Relaxed structures from a DFT study of interstitial La at the 30° Shockley partial in Si (Fd-3m)

They can include metastable forms and reference structures, such as a clean host or a free molecule. Learned potentials proposed many of the starting structures, and made any amorphous part.

The defect in the dipole's cell (LaSi576), relaxed in r2SCAN:
577
Lattice="20.5541 -18.8822 0.9265 19.5229 18.8822 -0.7957 0 0 15.3992" pbc="T T T"
Si 12 9.02 -0.305
Si 27.566 9.826 -0.271
Si 16.498 5.886 -0.152
Si 25.374 6.681 -0.196
Si 25.359 9.028 -0.193
Si 14.239 9.802 -0.189
Si 14.274 12.17 -0.153
Si 16.546 3.531 -0.093
Si 23.166 5.887 -0.142
Si 18.722 6.667 -0.129
Si 18.708 9.023 -0.134
Si 20.93 9.808 -0.136
Si 20.943 12.164 -0.098
Si 16.513 12.948 -0.095
Si 23.161 12.952 -0.13
Si 23.199 15.308 -0.058
Si 16.587 15.307 -0.005
Si 18.821 16.107 0.002
Si 12.378 -0.411 0.14
Si 14.549 0.388 0.064
Si 25.727 -2.756 0.222
Si 12.423 -2.778 0.265
Si 28.09 -6.663 0.4
Si 10.289 -6.034 0.434
Si 10.285 -3.725 0.437
Si 8.049 -6.725 0.555
Si 30.368 -5.964 0.566
Si 30.544 -3.643 0.569
Si 5.881 -2.772 0.675
Si 5.954 -0.391 0.853
Si 3.791 0.412 0.948
Si 32.78 -2.878 1.05
Si 39.553 -0.405 1.079
Si 37.361 0.404 1.139
Si 4.067 2.767 1.168
Si 6.335 3.531 1.247
Si 6.38 5.896 1.322
Si 32.987 -0.434 1.449
Si 33.121 3.612 1.441
Si 33.136 5.952 1.479
Si 8.63 6.647 1.522
Si 30.919 2.864 1.635
Si 28.697 6.714 1.592
Si 28.688 9.054 1.623
Si 10.898 9.801 1.614
Si 9.185 -0.623 1.718
Si 10.948 2.694 1.68
Si 26.536 3.544 1.741
Si 13.136 5.875 1.685
Si 26.5 5.898 1.709
Si 15.362 9.024 1.749
Si 24.25 9.805 1.742
Si 24.339 2.745 1.82
Si 13.172 3.514 1.76
Si 19.838 5.882 1.802
Si 15.367 6.664 1.76
Si 22.054 6.667 1.786
Si 22.036 9.02 1.784
Si 17.593 9.806 1.791
Si 17.618 12.165 1.832
Si 24.254 12.153 1.776
Si 19.844 12.954 1.839
Si 22.264 -0.401 1.95
Si 28.848 -0.389 1.881
Si 24.47 0.393 1.897
Si 17.673 2.744 1.853
Si 19.889 3.528 1.851
Si 19.902 15.311 1.922
Si 22.122 16.111 1.893
Si 15.593 -0.401 2.036
Si 11.245 0.369 2.037
Si 17.797 0.392 1.991
Si 17.967 -16.11 2.103
Si 20.194 -15.315 2.084
Si 20.168 -3.536 2.104
Si 15.723 -2.754 2.124
Si 22.382 -2.752 2.104
Si 20.243 -12.958 2.153
Si 15.825 -12.155 2.206
Si 22.474 -12.174 2.169
Si 15.823 -9.806 2.229
Si 22.491 -9.815 2.195
Si 18.039 -9.025 2.192
Si 24.725 -9.036 2.242
Si 18.015 -6.673 2.177
Si 24.714 -6.673 2.213
Si 13.571 -5.906 2.241
Si 20.232 -5.889 2.165
Si 13.526 -3.553 2.191
Si 26.934 -3.527 2.159
Si 11.386 -9.065 2.344
Si 26.951 -5.888 2.294
Si 9.17 -2.883 2.329
Si 29.19 -2.741 2.262
Si 30.943 0.614 2.311
Si 29.208 -9.854 2.407
Si 11.376 -6.726 2.369
Si 31.487 -6.714 2.524
Si 6.943 -5.954 2.499
Si 6.963 -3.616 2.55
Si 33.738 -5.942 2.715
Si 7.257 0.366 2.702
Si 33.918 -3.589 2.917
Si 36.128 -2.78 2.903
Si 2.721 -0.402 2.866
Si 0.531 0.403 2.924
Si 36.345 -0.419 3.085
Si 7.478 2.707 3.155
Si 34.206 0.427 3.256
Si 34.218 2.802 3.329
Si 32.028 6.718 3.421
Si 9.748 3.432 3.539
Si 29.791 3.71 3.519
Si 9.754 5.822 3.482
Si 29.789 6.021 3.526
Si 11.994 6.631 3.593
Si 25.386 6.677 3.644
Si 12.007 9.004 3.563
Si 27.58 9.811 3.574
Si 14.312 2.735 3.725
Si 27.648 2.774 3.662
Si 23.224 3.531 3.745
Si 16.491 5.883 3.7
Si 23.176 5.885 3.703
Si 18.716 6.666 3.721
Si 18.706 9.023 3.716
Si 25.366 9.027 3.651
Si 14.244 9.791 3.675
Si 20.929 9.81 3.714
Si 14.28 12.154 3.721
Si 23.169 12.958 3.717
Si 27.696 0.406 3.781
Si 21.017 2.743 3.78
Si 16.537 3.526 3.758
Si 20.949 12.167 3.752
Si 16.518 12.942 3.771
Si 23.22 15.314 3.79
Si 18.949 -0.396 3.904
Si 25.523 -0.406 3.859
Si 14.434 0.386 3.943
Si 21.153 0.391 3.872
Si 16.622 15.299 3.892
Si 18.839 16.105 3.883
Si 21.279 -16.111 4.004
Si 23.522 -15.318 4.026
Si 16.844 -3.54 4.047
Si 23.537 -3.539 4.036
Si 19.05 -2.749 4.017
Si 12.223 -0.429 4.045
Si 16.904 -15.299 4.056
Si 23.58 -12.958 4.098
Si 16.927 -12.945 4.115
Si 19.146 -12.164 4.088
Si 19.151 -9.808 4.114
Si 21.375 -9.028 4.117
Si 21.354 -6.672 4.097
Si 16.902 -5.892 4.102
Si 23.581 -5.895 4.122
Si 12.413 -2.774 4.12
Si 25.768 -2.75 4.056
Si 25.822 -12.184 4.163
Si 12.508 -9.832 4.241
Si 25.848 -9.816 4.182
Si 14.714 -9.028 4.163
Si 14.693 -6.679 4.154
Si 28.101 -6.658 4.25
Si 28.09 -9.038 4.301
Si 10.245 -5.914 4.29
Si 10.224 -3.553 4.3
Si 30.375 -3.455 4.279
Si 8.046 -6.724 4.404
Si 30.342 -5.846 4.369
Si 5.922 -2.789 4.519
Si 6.133 -0.428 4.642
Si 32.658 -2.744 4.72
Si 30.94 0.599 4.747
Si 3.925 0.395 4.754
Si 39.523 -0.407 4.983
Si 4.085 2.759 5.009
Si 32.995 -0.41 5.08
Si 37.34 0.405 5.06
Si 6.349 3.522 5.081
Si 6.388 5.891 5.163
Si 33.131 3.626 5.266
Si 33.141 5.962 5.326
Si 30.932 2.867 5.355
Si 8.634 6.648 5.367
Si 10.879 9.84 5.445
Si 10.921 2.679 5.546
Si 13.128 5.861 5.546
Si 28.692 6.724 5.485
Si 28.686 9.06 5.493
Si 28.966 -0.376 5.638
Si 13.157 3.496 5.619
Si 26.53 3.55 5.59
Si 19.838 5.884 5.647
Si 26.494 5.904 5.563
Si 15.362 6.653 5.616
Si 22.054 6.668 5.627
Si 15.363 9.013 5.608
Si 22.035 9.02 5.63
Si 17.594 9.799 5.646
Si 24.247 9.808 5.583
Si 24.25 12.154 5.627
Si 17.675 2.745 5.696
Si 24.334 2.747 5.674
Si 19.888 3.531 5.692
Si 17.623 12.157 5.688
Si 19.85 12.95 5.693
Si 22.143 16.11 5.746
Si 15.623 -0.402 5.837
Si 22.242 -0.402 5.821
Si 17.816 0.394 5.806
Si 24.439 0.394 5.783
Si 19.924 15.306 5.783
Si 20.194 -15.311 5.945
Si 20.176 -3.535 5.948
Si 22.396 -2.753 5.942
Si 17.969 -16.107 5.969
Si 20.243 -12.954 6.008
Si 22.472 -12.168 6.024
Si 22.492 -9.809 6.047
Si 18.042 -9.022 6.043
Si 18.015 -6.67 6.03
Si 20.232 -5.889 6.015
Si 13.528 -3.556 6.037
Si 26.923 -3.512 6.03
Si 15.722 -2.755 5.961
Si 11.089 0.348 5.987
Si 15.83 -12.149 6.053
Si 15.825 -9.801 6.079
Si 24.726 -9.03 6.094
Si 24.718 -6.667 6.064
Si 13.575 -5.908 6.083
Si 26.954 -5.878 6.141
Si 29.164 -2.698 6.116
Si 11.386 -9.066 6.169
Si 11.379 -6.73 6.17
Si 29.205 -9.851 6.255
Si 31.449 -6.658 6.342
Si 9.145 -2.872 6.307
Si 6.938 -5.957 6.353
Si 6.947 -3.62 6.429
Si 33.698 -5.908 6.549
Si 33.748 -3.541 6.663
Si 36.011 -2.768 6.714
Si 2.788 -0.402 6.673
Si 0.598 0.403 6.747
Si 7.092 0.396 6.657
Si 9.142 -0.62 6.964
Si 36.17 -0.403 6.954
Si 7.45 2.726 7.026
Si 33.967 0.427 7.07
Si 34.165 2.791 7.173
Si 29.836 3.558 7.348
Si 9.746 5.832 7.335
Si 32.026 6.725 7.269
Si 9.734 3.443 7.395
Si 29.826 5.917 7.367
Si 11.984 6.652 7.438
Si 11.99 9.034 7.4
Si 27.566 9.827 7.424
Si 27.644 2.779 7.507
Si 25.366 6.696 7.481
Si 25.355 9.038 7.495
Si 14.232 9.809 7.516
Si 27.815 0.431 7.553
Si 14.329 2.731 7.572
Si 21.002 2.745 7.626
Si 16.547 3.528 7.608
Si 23.207 3.538 7.588
Si 16.5 5.883 7.552
Si 23.163 5.89 7.551
Si 18.724 6.665 7.572
Si 18.711 9.02 7.569
Si 20.933 9.805 7.565
Si 14.258 12.178 7.551
Si 20.947 12.161 7.606
Si 16.502 12.951 7.608
Si 23.165 12.951 7.572
Si 25.609 -0.394 7.685
Si 21.097 0.392 7.719
Si 16.559 15.311 7.7
Si 23.209 15.306 7.65
Si 18.804 16.107 7.71
Si 12.379 -0.412 7.839
Si 18.898 -0.398 7.757
Si 14.551 0.386 7.763
Si 21.296 -16.11 7.851
Si 16.867 -15.31 7.907
Si 23.536 -15.319 7.869
Si 23.586 -12.96 7.943
Si 19.136 -12.169 7.94
Si 21.354 -6.673 7.946
Si 16.83 -3.538 7.891
Si 23.524 -3.533 7.887
Si 19.033 -2.75 7.854
Si 25.752 -2.742 7.913
Si 16.913 -12.953 7.966
Si 25.828 -12.19 8.009
Si 19.148 -9.812 7.964
Si 25.848 -9.82 8.031
Si 14.707 -9.03 8.013
Si 21.373 -9.029 7.967
Si 14.682 -6.681 8.006
Si 16.892 -5.891 7.952
Si 23.581 -5.89 7.971
Si 12.423 -2.779 7.964
Si 12.493 -9.812 8.092
Si 28.087 -6.656 8.101
Si 10.29 -6.034 8.134
Si 10.286 -3.726 8.136
Si 30.317 -3.435 8.147
Si 28.087 -9.037 8.151
Si 30.321 -5.829 8.224
Si 8.05 -6.724 8.252
Si 5.889 -2.772 8.38
Si 32.59 -2.725 8.572
Si 5.959 -0.391 8.557
Si 3.796 0.413 8.654
Si 39.551 -0.407 8.788
Si 37.357 0.399 8.846
Si 4.069 2.768 8.87
Si 6.337 3.533 8.948
Si 32.825 -0.383 8.985
Si 6.38 5.898 9.022
Si 33.111 3.619 9.129
Si 33.133 5.957 9.175
Si 8.629 6.651 9.222
Si 30.898 2.898 9.318
Si 28.692 6.726 9.288
Si 28.687 9.063 9.321
Si 10.872 9.85 9.298
Si 9.189 -0.624 9.42
Si 10.949 2.694 9.38
Si 26.5 3.605 9.402
Si 13.137 5.875 9.382
Si 26.482 5.942 9.39
Si 15.359 9.027 9.448
Si 24.252 9.804 9.439
Si 28.804 -0.363 9.544
Si 24.321 2.759 9.51
Si 13.173 3.513 9.459
Si 19.889 3.527 9.549
Si 19.84 5.88 9.502
Si 15.367 6.665 9.46
Si 22.055 6.666 9.484
Si 22.039 9.018 9.484
Si 17.591 9.807 9.49
Si 17.612 12.166 9.529
Si 24.258 12.151 9.476
Si 19.841 12.953 9.539
Si 22.227 -0.397 9.634
Si 24.42 0.404 9.572
Si 17.674 2.742 9.553
Si 19.895 15.31 9.62
Si 22.119 16.109 9.594
Si 15.595 -0.402 9.735
Si 11.248 0.368 9.737
Si 17.799 0.39 9.689
Si 17.965 -16.113 9.805
Si 20.192 -15.316 9.787
Si 20.147 -3.538 9.785
Si 15.725 -2.754 9.821
Si 22.351 -2.749 9.769
Si 20.241 -12.959 9.854
Si 15.823 -12.153 9.905
Si 22.472 -12.176 9.87
Si 15.822 -9.805 9.928
Si 22.487 -9.816 9.896
Si 18.038 -9.025 9.89
Si 24.72 -9.037 9.943
Si 18.012 -6.673 9.875
Si 24.705 -6.674 9.915
Si 13.572 -5.904 9.941
Si 20.227 -5.891 9.861
Si 13.528 -3.552 9.89
Si 26.885 -3.521 9.886
Si 30.87 0.627 9.867
Si 11.387 -9.061 10.046
Si 26.936 -5.883 9.994
Si 9.176 -2.884 10.031
Si 29.106 -2.683 9.994
Si 29.2 -9.849 10.106
Si 11.377 -6.724 10.07
Si 31.435 -6.643 10.197
Si 6.947 -5.956 10.2
Si 6.97 -3.618 10.252
Si 33.69 -5.907 10.396
Si 7.262 0.366 10.404
Si 33.723 -3.541 10.496
Si 35.999 -2.777 10.561
Si 2.72 -0.404 10.569
Si 0.53 0.402 10.626
Si 36.277 -0.422 10.767
Si 34.113 0.403 10.83
Si 7.481 2.707 10.855
Si 34.191 2.78 11.011
Si 32.027 6.72 11.12
Si 9.75 3.434 11.238
Si 29.774 3.733 11.206
Si 9.754 5.824 11.178
Si 29.784 6.039 11.225
Si 11.996 9.021 11.238
Si 27.556 0.553 11.299
Si 27.595 2.883 11.323
Si 11.991 6.643 11.28
Si 25.382 6.688 11.345
Si 27.581 9.811 11.278
Si 14.315 2.734 11.424
Si 23.22 3.536 11.445
Si 16.493 5.882 11.399
Si 23.175 5.888 11.405
Si 18.718 6.665 11.421
Si 18.707 9.022 11.414
Si 25.365 9.034 11.353
Si 14.232 9.809 11.362
Si 20.931 9.808 11.413
Si 14.257 12.179 11.398
Si 20.949 12.165 11.449
Si 23.17 12.953 11.417
Si 25.452 -0.387 11.534
Si 21.015 2.744 11.481
Si 16.54 3.525 11.459
Si 16.499 12.95 11.458
Si 16.555 15.309 11.548
Si 23.221 15.31 11.487
Si 18.947 -0.396 11.606
Si 14.439 0.385 11.644
Si 21.148 0.393 11.575
Si 18.794 16.106 11.558
Si 21.278 -16.113 11.704
Si 23.521 -15.319 11.727
Si 16.844 -3.539 11.746
Si 23.454 -3.54 11.71
Si 19.049 -2.749 11.713
Si 25.65 -2.742 11.72
Si 12.227 -0.429 11.746
Si 16.882 -15.311 11.751
Si 16.916 -12.955 11.813
Si 23.578 -12.96 11.798
Si 19.136 -12.171 11.787
Si 19.143 -9.815 11.813
Si 21.366 -9.034 11.816
Si 21.342 -6.678 11.796
Si 16.903 -5.891 11.802
Si 23.564 -5.895 11.818
Si 12.419 -2.774 11.822
Si 25.82 -12.185 11.864
Si 12.51 -9.83 11.943
Si 25.843 -9.818 11.883
Si 14.714 -9.027 11.863
Si 14.693 -6.678 11.854
Si 28.084 -6.657 11.949
Si 28.084 -9.037 12.001
Si 10.247 -5.913 11.992
Si 10.23 -3.553 12.002
Si 30.272 -3.418 12.014
Si 8.049 -6.725 12.107
Si 30.313 -5.821 12.092
Si 5.923 -2.791 12.217
Si 6.134 -0.429 12.341
Si 30.826 0.618 12.29
Si 32.595 -2.746 12.441
Si 3.927 0.394 12.452
Si 32.937 -0.379 12.714
Si 39.495 -0.408 12.67
Si 37.302 0.4 12.737
Si 4.086 2.758 12.707
Si 6.349 3.521 12.78
Si 6.388 5.889 12.862
Si 30.893 2.848 13.045
Si 33.108 3.591 12.957
Si 33.13 5.937 13.023
Si 28.689 -0.334 13.081
Si 8.634 6.646 13.065
Si 10.884 9.823 13.137
Si 10.922 2.68 13.245
Si 13.127 5.865 13.235
Si 28.694 6.722 13.193
Si 28.688 9.06 13.199
Si 13.158 3.499 13.314
Si 26.517 3.575 13.295
Si 19.84 5.883 13.349
Si 26.489 5.921 13.269
Si 15.361 6.658 13.309
Si 22.056 6.667 13.332
Si 15.359 9.02 13.294
Si 22.036 9.019 13.332
Si 17.591 9.803 13.338
Si 24.25 9.802 13.291
Si 24.251 12.149 13.33
Si 17.678 2.744 13.399
Si 24.328 2.755 13.379
Si 19.892 3.529 13.398
Si 17.618 12.162 13.374
Si 19.846 12.952 13.384
Si 22.13 16.11 13.431
Si 15.627 -0.402 13.541
Si 22.238 -0.399 13.53
Si 17.822 0.393 13.513
Si 24.434 0.402 13.491
Si 19.905 15.309 13.458
Si 20.183 -15.317 13.642
Si 22.375 -2.752 13.647
Si 17.954 -16.114 13.662
Si 20.235 -12.96 13.706
Si 22.465 -12.175 13.723
Si 22.482 -9.817 13.746
Si 18.036 -9.028 13.743
Si 18.011 -6.675 13.73
Si 20.228 -5.892 13.717
Si 13.534 -3.555 13.74
Si 20.163 -3.537 13.653
Si 26.731 -3.541 13.667
Si 15.73 -2.754 13.665
Si 28.837 -2.615 13.669
Si 11.09 0.349 13.686
Si 15.819 -12.162 13.751
Si 15.819 -9.81 13.779
Si 24.715 -9.04 13.794
Si 24.698 -6.679 13.763
Si 13.577 -5.907 13.784
Si 26.929 -5.893 13.837
Si 11.388 -9.066 13.871
Si 11.38 -6.73 13.872
Si 29.205 -9.854 13.951
Si 31.455 -6.682 14.03
Si 9.146 -2.872 14.007
Si 6.938 -5.958 14.054
Si 6.947 -3.621 14.128
Si 33.696 -5.915 14.25
Si 33.759 -3.546 14.374
Si 36.013 -2.774 14.415
Si 2.78 -0.403 14.364
Si 0.587 0.401 14.433
Si 7.092 0.396 14.355
Si 36.159 -0.41 14.645
Si 9.142 -0.62 14.662
Si 7.45 2.725 14.725
Si 33.949 0.409 14.783
Si 34.151 2.778 14.877
La 30.832 -1.041 14.964
Si 9.747 5.83 15.032
Si 32.028 6.715 14.969
Si 9.734 3.442 15.093
Si 29.842 3.534 15.063
Si 29.831 5.901 15.073
Si 11.988 6.643 15.134
Si 27.829 0.432 15.224
Si 27.645 2.776 15.2
Si 14.327 2.734 15.27
Si 21.009 2.742 15.334
Si 23.215 3.535 15.301
Si 25.623 -0.407 15.388
Si 21.112 0.389 15.437
Si 21.292 -16.113 15.545
Si 18.908 -0.398 15.467
Si 16.859 -15.32 15.604
Si 23.533 -15.321 15.566
Si 23.584 -12.962 15.641
Si 19.131 -12.175 15.639
Si 21.351 -6.676 15.648
Si 16.837 -3.538 15.6
Si 23.503 -3.534 15.598
Si 19.043 -2.75 15.569
Si 16.906 -12.961 15.664
Si 25.827 -12.193 15.707
Si 19.144 -9.817 15.664
Si 25.848 -9.824 15.728
Si 14.707 -9.033 15.714
Si 21.369 -9.033 15.668
Si 14.682 -6.683 15.707
Si 16.893 -5.891 15.654
Si 23.576 -5.892 15.674
Si 12.494 -9.82 15.791
Si 28.088 -9.044 15.848
